Relaxed structures: amorphous B65Li27Al8 oxide

A learned potential made each cell by melting and quenching, and DFT then relaxed it at 0 K.

A cell of the glass, with its volume free (Al3B29Li12O54), relaxed in r2SCAN+rVV10:
98
Lattice="10.2963 0 0 0 10.2963 0 0 0 10.2963" pbc="T T T"
O 3.806 9.457 0.022
O 5.401 3.333 0.108
O 10.213 8.212 0.127
B 9.302 7.17 0.182
O 4.833 5.643 0.266
O 2.577 5.023 0.487
Li 6.799 8.082 0.576
O 0.349 0.168 0.686
O 4.312 1.405 0.741
B 9.774 9.391 0.677
B 1.835 3.867 0.802
B 3.658 0.123 0.897
B 8.594 5.167 1.016
B 3.727 5.482 1.103
O 9.406 6.271 1.234
O 8.511 9.424 1.174
B 7.65 0.294 1.278
Li 6.046 1.797 1.52
O 8.151 1.522 1.783
O 7.503 4.911 1.764
O 2.152 8.074 1.806
O 1.97 3.136 1.87
O 6.438 10.13 2.024
O 2.977 0.031 2.126
Li 1.323 1.376 2.089
O 5.901 7.831 2.325
O 3.76 5.819 2.388
Li 1.789 6.435 2.523
B 2.55 9.044 2.596
B 6.256 9.042 2.84
B 7.085 4.582 3.051
Al 5.041 6.609 3.293
Al 8.445 1.952 3.435
Li 1.335 3.73 3.55
O 7.499 3.432 3.634
O 10.188 2.039 3.662
O 6.17 5.328 3.737
O 0.909 5.572 3.856
O 2.527 8.922 3.996
O 6.373 9.134 4.216
O 7.579 0.899 4.498
O 4.193 7.328 4.644
B 0.008 5.847 4.754
B 2.971 7.935 4.828
B 0.389 1.799 4.94
B 6.766 10.26 4.919
O 1.641 2.511 5.109
Li 6.222 3.74 5.114
O 9.865 7.146 5.16
O 9.598 4.775 5.391
O 10.113 1.11 5.885
O 2.206 7.585 5.942
Li 5.19 8.248 6.17
O 6.155 10.256 6.192
B 2.297 2.734 6.27
O 3.365 3.62 6.253
B 8.629 5.02 6.3
B 9.15 7.33 6.291
O 7.553 4.207 6.46
O 6.341 2.309 6.636
O 8.717 8.456 6.923
Li 9.924 9.928 6.935
B 6.095 1.025 7.046
B 3.267 4.74 7.035
O 8.659 6.208 6.999
B 7.461 3.001 7.166
O 4.304 5.598 7.161
B 2.708 7.844 7.202
O 1.894 2.12 7.441
O 6.178 6.963 7.447
O 3.756 8.607 7.387
Li 9.997 1.871 7.565
O 2.038 4.966 7.616
B 5.514 5.84 7.756
O 8.315 2.583 8.063
Al 7.606 7.722 8.167
B 1.478 5.984 8.339
O 1.945 7.267 8.301
O 5.785 0.802 8.362
O 10.141 0.347 8.659
B 2.469 1.969 8.681
O 5.982 4.884 8.666
Li 4.644 9.233 8.761
O 3.632 2.626 9.01
O 6.7 9.025 9.031
O 0.319 5.68 9.06
B 6.609 0.063 9.218
O 1.916 1.166 9.614
B 0.663 0.558 9.655
B 10.268 4.543 9.747
O 8.206 7.08 9.689
B 5.409 4.625 9.863
Li 8.253 2.389 9.957
B 4.412 2.391 10.118
O 0.859 3.584 10.094
O 7.139 0.757 10.24
O 8.969 4.345 10.265
Li 2.246 8.278 10.256

A cell of the glass, with its volume free (Al4B28Li12O54), relaxed in r2SCAN+rVV10:
98
Lattice="10.2855 0 0 0 10.2855 0 0 0 10.2855" pbc="T T T"
Al 3.93 10.214 0.024
B 7.27 1.523 0.085
B 2.935 3.269 0.339
O 2.263 9.927 0.269
B 9.192 0.029 0.44
O 6.775 2.76 0.445
O 3.519 4.512 0.367
Li 0.126 6.246 0.399
O 4.464 6.62 0.445
O 10.091 4.345 0.588
O 8.336 1.044 0.778
B 1.17 9.212 0.801
Li 1.501 1.302 1.05
O 0.087 10.23 1.051
O 3.424 2.345 1.248
O 4.943 0.064 1.413
Li 6.289 6.192 1.382
B 10.181 3.822 1.837
O 1.42 8.548 2.083
O 0.687 2.779 2.157
O 0.093 6.574 2.388
B 5.38 0.672 2.504
B 3.628 2.429 2.611
O 9.457 4.429 2.895
B 0.738 7.746 2.879
O 6.932 6.841 3.002
O 6.478 0.14 3.146
O 1.814 0.964 3.1
O 4.799 1.832 3.078
B 9.753 5.706 3.277
B 1.44 2.368 3.358
O 2.743 3.063 3.443
Li 6.847 8.654 3.772
Li 5.987 3.022 4.017
B 2.108 0.171 4.164
B 7.333 0.65 4.163
B 6.637 6.355 4.176
O 0.599 7.973 4.24
O 3.143 9.623 4.217
O 7.494 1.985 4.34
Li 8.973 3.165 4.424
O 6.125 5.063 4.436
O 0.599 2.5 4.585
O 9.522 6.042 4.578
O 3.994 7.492 4.907
O 7.835 9.998 5.002
B 10.06 7.224 5.098
O 1.272 0.315 5.295
O 6.838 7.162 5.333
B 3.715 8.895 5.294
B 0.565 1.471 5.481
B 5.477 4.8 5.634
O 4.972 3.537 5.691
B 3.008 7.14 5.798
O 4.795 9.59 5.935
O 3.852 1.521 6.088
O 2.433 5.976 6.077
Li 8.059 8.556 6.149
Li 7.541 1.349 6.176
Li 0.925 8.986 6.195
O 9.805 7.664 6.326
B 4.791 0.58 6.357
B 3.918 2.884 6.363
O 2.698 8.38 6.431
O 10.103 1.489 6.63
B 6.353 6.808 6.581
O 5.525 5.684 6.677
O 8.407 3.119 6.755
O 5.894 0.953 7.172
O 3.064 3.5 7.156
B 9.433 2.407 7.391
Al 2.388 5.048 7.543
Li 9.775 6.158 7.597
B 7.741 3.979 7.674
O 6.77 7.489 7.668
O 8.083 5.254 7.79
O 0.793 4.917 8.227
Li 3.162 8.002 8.338
B 5.63 1.044 8.534
O 6.785 3.377 8.464
O 9.617 2.532 8.709
O 3.271 6.025 8.764
O 4.409 1.084 9.055
Al 7.392 6.429 9.06
Li 6.941 9.125 9.15
O 6.776 0.793 9.315
Al 0.466 3.666 9.373
O 9.059 7.004 9.365
O 4.532 8.711 9.516
B 9.606 8.185 9.735
B 6.76 3.783 9.806
O 8.817 9.337 9.787
O 1.915 2.856 9.865
B 3.71 5.709 10.009
O 6.822 5.08 10.138
B 5.163 7.689 10.148
O 0.618 8.164 10.145
O 6.52 7.602 10.218

A cell of the glass, with its volume free (Al4B30Li12O57), relaxed in r2SCAN+rVV10:
103
Lattice="10.3442 0 0 0 10.3442 0 0 0 10.3442" pbc="T T T"
O 2.461 5.558 0.255
Li 0.321 0.803 0.436
B 2.214 2.45 0.558
O 6.379 0.228 0.692
B 8.64 4.829 0.672
O 9.817 5.46 0.692
O 2.274 1.097 0.837
O 3.205 3.295 0.769
O 8.239 7.974 0.836
B 3.291 4.699 1.141
O 4.7 5.081 1.088
Li 10.078 7.381 1.073
Li 5.15 8.693 1.224
Li 8.078 9.812 1.278
B 5.467 0.818 1.502
O 4.271 0.12 1.695
O 9.679 0.442 1.817
O 7.878 4.789 1.819
B 2.957 0.511 1.917
O 5.716 1.984 2.163
O 2.854 4.877 2.532
Li 9.816 5.482 2.573
Li 7.811 7.446 2.651
O 5.865 7.683 2.757
O 1.551 2.875 2.944
B 9.219 0.388 3.045
Li 4.696 5.671 3.008
O 2.319 0.286 3.061
B 1.811 4.181 3.088
O 9.674 7.207 3.15
B 5.33 2.603 3.327
O 8.01 10.048 3.259
Al 7.275 4.386 3.357
O 5.589 3.92 3.502
O 0.884 4.987 3.748
B 5.588 8.435 3.803
Al 1.255 1.444 3.906
O 4.222 8.71 4.118
O 9.87 0.964 4.15
O 8.209 3.203 4.216
O 4.795 1.819 4.333
B 9.99 7.443 4.421
O 7.361 5.747 4.481
B 7.465 9.935 4.531
O 6.419 9.08 4.697
Li 3.385 0.161 4.789
B 3.465 7.915 4.877
O 9.999 8.683 4.984
B 0.623 5.248 5.066
O 3.774 6.589 5.139
O 0.039 6.427 5.368
O 7.911 0.37 5.531
O 1.947 1.378 5.463
B 8.556 3.267 5.522
O 2.391 8.51 5.481
B 9.213 0.942 5.624
B 4.882 1.954 5.716
B 7.238 5.238 5.719
O 1.027 4.315 5.977
O 9.227 2.273 6.146
O 5.328 3.083 6.342
O 8.214 4.409 6.304
O 4.537 0.819 6.36
O 6.063 5.363 6.44
B 3.366 6.065 6.368
B 9.949 9.001 6.374
O 10.103 0.133 6.475
B 5.086 4.414 6.507
B 1.857 7.924 6.601
O 3.804 4.853 6.773
Al 1.323 0.947 7.019
O 8.804 8.408 6.966
O 2.486 6.8 7.136
O 0.799 8.459 7.236
B 0.782 4.139 7.321
B 4.114 0.464 7.662
O 1.124 2.798 7.749
O 2.784 0.159 7.783
B 8.182 8.508 8.148
O 0.282 5.013 8.176
Li 8.689 5.185 8.192
Li 0.451 6.918 8.459
O 5.001 0.381 8.654
O 7.699 9.615 8.74
O 0.638 0.874 8.872
O 8.077 7.29 8.879
B 0.856 2.183 8.98
Li 1.777 9.377 9.049
O 7.47 2.023 9.204
Al 6.616 0.504 9.264
O 5.29 5.763 9.272
B 7.17 3.23 9.667
O 8.176 4.208 9.838
B 5.044 6.999 9.83
O 5.874 3.578 9.965
Li 0.811 4.794 9.999
O 1.441 7.648 10.005
B 7.51 7.674 10.124
O 1.05 2.847 10.183
B 5.307 4.776 10.233
O 3.816 7.518 10.155
O 6.1 7.786 10.177
B 2.529 6.901 10.258

A cell of the glass, with its volume free (Al3B29Li12O54), relaxed in r2SCAN+rVV10:
98
Lattice="10.1148 0 0 0 10.1148 0 0 0 10.1148" pbc="T T T"
Al 9.348 6.052 0.082
O 4.966 3.894 0.2
B 4.351 8.911 0.399
O 0.545 4.986 0.519
B 8.246 8.436 0.472
O 9.634 1.723 0.685
O 4.283 7.509 0.748
O 9.357 7.685 0.681
O 5.588 9.512 0.673
B 2.929 1.06 0.81
B 7.82 4.019 0.873
O 7.86 5.378 0.895
O 4.165 1.795 0.955
B 4.355 3.13 1.161
Li 5.87 1.107 1.427
B 0.55 1.17 1.378
O 1.809 1.776 1.422
O 3.23 9.73 1.372
O 7.824 9.232 1.486
Li 1.686 3.81 1.62
B 6.405 9.069 1.859
O 7.394 3.307 1.996
O 0.32 0.09 2.135
B 4.762 7.288 2.126
O 6.163 7.681 2.167
O 3.902 3.658 2.342
Li 9.451 8.609 2.429
O 4.811 5.859 2.49
B 3.775 5.009 2.585
Li 7.004 6.061 2.637
B 3.23 9.226 2.691
O 2.484 5.388 2.883
O 6.091 10.006 2.91
O 3.892 8.068 3.014
O 9.479 2.946 3.104
B 8.122 3.009 3.124
O 2.585 9.808 3.728
Al 0.902 0.107 3.784
O 1.107 6.986 3.897
B 1.953 5.958 4.021
B 0.233 2.822 4.209
O 7.92 5.754 4.19
B 6.005 0.078 4.284
O 7.434 2.725 4.293
O 9.97 8.912 4.33
O 5.115 1.204 4.525
O 0.739 1.643 4.569
O 0.525 4.012 4.798
O 7.401 0.407 4.943
B 0.451 7.747 4.946
Li 3.558 8.538 4.914
B 7.8 1.684 5.18
Li 6.802 4.413 5.217
O 5.566 9.053 5.205
O 2.307 5.435 5.271
B 8.595 5.991 5.288
Li 8.539 9.009 5.516
O 9.53 6.938 5.668
B 4.751 1.462 5.782
B 1.411 4.5 5.783
O 1.455 8.179 5.987
O 4.073 2.619 6.065
O 8.529 2.014 6.27
O 8.191 5.143 6.429
B 5.719 9.526 6.499
O 5.152 0.631 6.837
O 5.438 4.369 6.892
B 1.208 9.224 6.856
Li 9.511 3.608 6.989
O 10.069 9.75 6.987
B 4.377 3.449 7.09
O 1.206 4.25 7.063
O 6.407 8.778 7.421
Li 0.767 6.241 7.498
O 2.311 9.732 7.507
Al 9.109 0.957 7.569
B 8.056 5.673 7.707
B 5.585 5.304 7.903
O 6.778 5.881 8.201
Li 1.83 2.821 8.304
O 3.729 3.405 8.262
O 7.835 0.26 8.494
O 9.859 2.256 8.503
O 9.125 5.924 8.452
B 7.206 9.187 8.487
O 4.55 5.615 8.738
B 2.891 9.936 8.74
O 1.635 6.509 9.135
Li 3.365 7.128 9.193
O 3.817 9.025 9.17
B 3.975 4.375 9.355
O 7.483 8.214 9.432
O 2.533 0.879 9.515
B 9.276 2.453 9.731
O 8.253 3.374 9.844
B 1.646 5.413 9.883
O 2.722 4.539 10.051
Li 6.085 6.685 10.059

A cell of the glass, with its volume free (Al4B28Li12O54), relaxed in r2SCAN+rVV10:
98
Lattice="10.3134 0 0 0 10.3134 0 0 0 10.3134" pbc="T T T"
Al 10.256 1.509 0.041
Li 1.136 8.489 0.129
O 1.308 0.359 0.158
B 4.179 3.179 0.16
O 5.45 2.821 0.616
O 5.59 9.559 0.584
B 0.108 4.433 0.739
Li 8.985 6.714 0.709
O 3.018 2.909 0.774
O 0.035 3.071 0.766
O 9.03 0.531 0.857
O 9.69 8.538 0.999
B 2.004 0.255 1.297
B 5.667 8.658 1.623
B 9.4 9.689 1.615
O 2.572 9.371 1.667
B 5.649 2.196 1.822
O 0.724 5.152 1.761
O 5.992 5.246 1.822
O 4.718 7.734 1.8
B 2.357 2.552 1.944
O 2.016 1.267 2.219
O 4.675 1.308 2.195
O 8.389 5.755 2.272
O 3.091 5.588 2.388
B 7.104 5.786 2.412
O 6.698 8.904 2.512
Li 8.56 1.432 2.577
O 6.718 2.453 2.612
B 1.719 4.791 2.647
Al 4.807 6.258 2.728
O 2.015 3.445 2.886
B 2.994 9.164 2.977
O 9.364 9.973 2.967
B 4.746 0.655 3.393
B 7.132 8 3.44
O 6.533 6.711 3.513
O 3.958 9.89 3.648
Li 9.654 6.265 3.693
O 2.352 8.219 3.702
B 2.888 5.861 3.767
B 6.618 2.191 4.061
O 1.604 5.47 4.052
B 9.327 9.212 4.191
O 5.628 1.104 4.327
O 8.13 8.275 4.274
O 7.951 1.696 4.42
O 4.018 6.189 4.407
O 0.112 8.301 4.381
B 1.416 8.191 4.728
O 6.281 3.415 4.796
Li 7.237 5.089 5.078
O 9.162 10.135 5.323
B 8.207 0.777 5.381
O 8.898 5.685 5.438
Li 1.334 4.375 5.656
B 5.56 3.673 5.955
Li 7.997 7.517 6.034
O 1.83 7.908 5.997
Li 5.489 0.84 6.127
Li 3.54 6.991 6.108
O 7.406 0.751 6.542
O 4.752 2.681 6.467
O 2.353 3.102 6.479
O 5.861 4.871 6.53
B 9.643 5.999 6.509
B 3.397 2.36 6.727
O 5.336 7.194 6.741
O 9.555 7.297 7.035
O 4.697 9.542 6.967
O 0.234 5.142 7.138
O 6.981 8.809 7.212
O 3.297 1.101 7.334
B 5.578 8.437 7.33
B 7.714 9.95 7.342
B 5.296 5.884 7.445
Al 0.738 8.172 7.386
O 0.65 9.888 7.619
O 3.876 5.614 7.731
B 3.985 0.056 7.815
Li 1.06 3.03 7.879
B 9.995 0.334 8.099
O 8.699 10.007 8.271
O 10.121 1.606 8.593
B 3.38 4.735 8.656
O 6.127 5.968 8.684
Al 0.76 5.704 8.768
O 1.255 7.372 8.848
O 2.08 4.565 8.948
O 5.416 8.232 8.925
O 4.133 10.216 9.181
B 6.401 7.143 9.33
O 4.326 3.967 9.358
B 5.012 9.329 9.712
O 9.94 5.207 10.017
Li 8.357 9.026 9.986
Li 6.152 4.631 10.213
O 7.334 7.42 10.187

A cell of the glass, with its volume free (Al3B29Li12O54), relaxed in r2SCAN+rVV10:
98
Lattice="10.2603 0 0 0 10.2603 0 0 0 10.2603" pbc="T T T"
Li 8.29 6.664 0.214
O 5.534 4.725 0.292
O 3.268 1.995 0.608
B 8.874 8.952 0.573
B 9.882 2.031 0.658
O 2.665 4.816 0.842
O 2.461 8.421 0.785
B 3.777 8.272 0.947
O 5.211 0.686 1.019
O 10.025 3.406 0.976
Li 1.083 7.119 0.991
O 10.184 8.727 0.981
Li 6.195 7.58 1.087
O 7.904 8.305 1.239
Al 1.226 9.918 1.163
B 4.485 1.8 1.293
B 8.901 4.058 1.425
O 0.207 1.163 1.497
O 7.708 3.461 1.492
Li 1.868 3.333 1.632
Al 6.076 4.003 1.783
O 9.028 5.416 1.85
O 4.434 7.583 1.926
O 4.884 2.759 2.152
Li 9.038 8.303 2.852
O 1.841 9.949 2.853
O 6.041 5.185 3.049
B 9.234 5.448 3.236
Li 0.896 1.421 3.328
B 4.25 8.096 3.289
O 4.72 9.423 3.371
O 1.734 3.129 3.53
B 1.821 8.721 3.477
Li 3.738 3.02 3.816
O 9.938 4.4 3.759
B 5.073 5.743 3.756
O 2.897 7.93 3.752
O 0.571 8.183 3.799
O 8.662 6.473 3.93
B 1.055 4.201 3.967
O 5.148 7.106 4.148
O 3.953 5.044 4.163
B 5.299 10.04 4.434
O 4.921 1.128 4.618
O 1.633 5.254 4.653
O 9.034 9.449 4.768
B 2.925 5.542 4.964
B 10.24 8.585 5.07
B 9.086 0.488 5.156
O 0.105 1.092 5.193
B 8.639 6.866 5.282
O 6.105 9.381 5.283
O 8.057 1.3 5.543
Al 5.981 7.71 5.629
B 1.108 0.341 5.798
O 9.764 7.417 5.821
B 4.732 1.593 5.888
O 7.458 6.825 5.95
O 0.975 9.26 5.903
O 3.816 2.674 6.007
O 3.107 6.172 6.141
O 2.229 0.978 6.219
B 2.543 2.307 6.376
Li 1.245 6.949 6.673
O 1.631 3.225 6.794
O 5.331 1.065 6.947
B 7.93 1.621 6.876
O 4.968 7.43 7.02
B 3.622 7.113 7.077
O 7.382 2.821 7.246
O 0.524 5.141 7.624
B 1.524 4.202 7.731
O 8.481 0.731 7.765
Li 7.65 6.228 7.823
O 2.73 7.586 7.925
B 6.51 3.32 8.171
B 5.104 1.262 8.338
O 6.603 4.682 8.411
O 3.663 1.118 8.653
Li 5.656 8.202 8.653
O 5.529 2.603 8.79
O 2.338 4.193 8.845
B 0.053 5.835 8.773
O 9.151 6.408 8.849
O 5.834 0.162 9.029
Li 2.452 8.989 9
B 8.78 0.652 9.101
B 6.167 5.397 9.553
O 6.484 6.701 9.599
O 9.243 1.785 9.734
O 8.627 9.722 9.714
B 2.899 1.162 9.759
O 1.829 0.363 9.881
Li 4.002 3.758 9.909
O 0.941 5.87 9.857
B 2.01 4.993 9.992
O 4.661 8.852 10.25
B 5.265 10.102 10.209
